Computed properties of NaLi2WO3F3 (R3)

This crystal was modelled from Na3WO3F3 (R3; itself a constructed crystal) by replacing 66.7% of the Na by Li in an ordered pattern.

How was it computed?
Our DFT code relaxed the cell in r2SCAN, with our DFT code's soft PAW datasets, plane waves to 500 eV, Gaussian smearing of 0.02 eV. That geometry also served for G0W0@PBE (ABINIT). A copy was also relaxed with PBEsol (our DFT code).

Computing times, on virtual CPUs of a shared AMD EPYC server
Method | k-points | One run
r2SCAN (our DFT code) | 5×5×5 | 25 s on 1 CPU
PBEsol (our DFT code) | 5×5×5 | 19 s on 1 CPU
HSE06 (VASP) | 3×3×3 | not given
G0W0@PBE (ABINIT) | 2×2×2 | not given
evGW0@r2SCAN (VASP) | 3×3×3 | not given
G0W0+BSE (VASP) | 5×5×5 | not given
One run is the wall time to compute the 10-atom cell from scratch, at fixed geometry with those k-points, plus any analysis of its bands, orbitals and charges, which differs between methods. Semilocal runs correct the energies, forces and stresses of HSE06 (VASP) for a coarse k-mesh, and a single run's time leaves them out. The time of a method with +BSE in its name includes its semilocal bands and screening, but not the run whose gap it borrows.

The G0W0@PBE gap is rough, as its k-mesh is coarse. Spin-orbit coupling is left out of the properties listed below, though the crystal holds W.

What does the calculation predict?
Property | Method and value
Band gap (eV) | r2SCAN gives 5.16, G0W0@PBE gives 7.70, PBEsol gives 4.69
Formation energy (eV/atom) | r2SCAN gives −2.768, PBEsol gives −2.584
Volume per atom (Å³) | r2SCAN gives 11.19, PBEsol gives 11.30
Mean static permittivity | r2SCAN gives 8.0, PBEsol gives 8.7

In r2SCAN the gap is indirect; the valence edge is mainly O p; the conduction edge is mainly W d. The self-consistent evGW0@r2SCAN in the program VASP gives a band gap of 8.26 eV. Excitons were added by the Bethe-Salpeter equation (G0W0+BSE, in VASP), on PBEsol bands moved rigidly to the gap of G0W0@PBE. In tests, such excitons' binding energies lay up to 35% above those of published calculations. The ions are held still. In a polar crystal their screening weakens the real binding, at times severalfold if it is well under 1 eV. The equation's k-mesh and limited bands can put its refractive index 5% off, or 10% near the absorption edge. Too narrow a borrowed gap puts the excitons too low by as much, and an index too high. In G0W0+BSE, the lowest direct exciton's binding energy is 3.15 eV, the lowest bright exciton's energy is 5.83 eV and the mean refractive index at 589 nm is 1.67. The binding energy counts from the smallest direct gap, and that exciton is dark or weak.

What is known of its stability?
At 0 K, r2SCAN finds no imaginary vibration at the zone centre.

Where are the atoms?
data_NaLi2WO3F3
_symmetry_space_group_name_H-M 'R3'
_symmetry_Int_Tables_number 146
_cell_length_a 5.187
_cell_length_b 5.187
_cell_length_c 14.403
_cell_angle_alpha 90
_cell_angle_beta 90
_cell_angle_gamma 120
loop_
_atom_site_label
_atom_site_fract_x
_atom_site_fract_y
_atom_site_fract_z
O1 0.3541 0.0256 0.1051
F1 0.0362 0.6315 0.2832
Li1 0 0 0.0089
Na1 0 0 0.2154
Li2 0 0 0.5004
W1 0 0 0.7206